Relaxed crystal structures

KSrP (P-62m), relaxed in r2SCAN:
{"group": "P-62m", "cell": {"a": 8.075, "c": 4.998}, "sites": [["K", "3f", 0.5814, 0, 0], ["Sr", "3g", 0.2725, 0, 0.5], ["P", "1a", 0, 0, 0], ["P", "2d", "1/3", "2/3", 0.5]]}

NaCaP (Pnma), relaxed in PBEsol:
{"group": "Pnma", "cell": {"a": 7.248, "b": 4.267, "c": 8.67}, "sites": [["Ca", "4c", 0.0413, 0.25, 0.6742], ["Na", "4c", 0.1348, 0.25, 0.0581], ["P", "4c", 0.7352, 0.25, 0.1272]]}

LiSrP (Pnma), relaxed in PBEsol:
{"group": "Pnma", "cell": {"a": 7.372, "b": 4.363, "c": 7.821}, "sites": [["Sr", "4c", 0.0082, 0.25, 0.702], ["Li", "4c", 0.1515, 0.25, 0.0701], ["P", "4c", 0.7783, 0.25, 0.096]]}

NaCaP (Pnma), relaxed in PBEsol:
{"group": "Pnma", "cell": {"a": 7.318, "b": 4.677, "c": 8.437}, "sites": [["Na", "4c", 0.0133, 0.25, 0.6717], ["Ca", "4c", 0.1603, 0.25, 0.0844], ["P", "4c", 0.7695, 0.25, 0.0955]]}

NaCaP (P4/nmm), relaxed in PBEsol:
{"group": "P4/nmm", "origin": 2, "cell": {"a": 4.199, "c": 7.634}, "sites": [["Na", "2a", 0.75, 0.25, 0], ["Ca", "2c", 0.25, 0.25, 0.6417], ["P", "2c", 0.25, 0.25, 0.2668]]}

NaCaP (Pmc21), relaxed in PBEsol:
{"group": "Pmc2_1", "cell": {"a": 4.457, "b": 8.559, "c": 7.252}, "sites": [["Ca", "2a", 0, 0.8378, 0.147], ["Ca", "2a", 0, 0.4302, 0.0298], ["P", "2a", 0, 0.8492, 0.7531], ["Na", "2b", 0.5, 0.6858, 0.8533], ["Na", "2b", 0.5, 0.094, 0.9927], ["P", "2b", 0.5, 0.6348, 0.2457]]}

NaCaP (Amm2), relaxed in r2SCAN:
{"group": "Amm2", "cell": {"a": 4.351, "b": 13.142, "c": 7.4}, "sites": [["Na", "2a", 0, 0, 0.575], ["Na", "4e", 0.5, 0.1169, 0.8336], ["Ca", "4d", 0, 0.286, 0.6692], ["Ca", "2b", 0.5, 0, 0.2411], ["P", "2a", 0, 0, -0.0045], ["P", "4e", 0.5, 0.3235, 0.9579]]}
